Relaxed crystal structures

HfW3N (P4/nmm), relaxed in r2SCAN:
{"group": "P4/nmm", "origin": 2, "cell": {"a": 3.175, "c": 14.163}, "sites": [["Hf", "2c", 0.25, 0.25, 0.0896], ["N", "2c", 0.25, 0.25, 0.9288], ["W", "2c", 0.25, 0.25, 0.773], ["W", "2c", 0.25, 0.25, 0.3305], ["W", "2c", 0.25, 0.25, 0.5546]]}
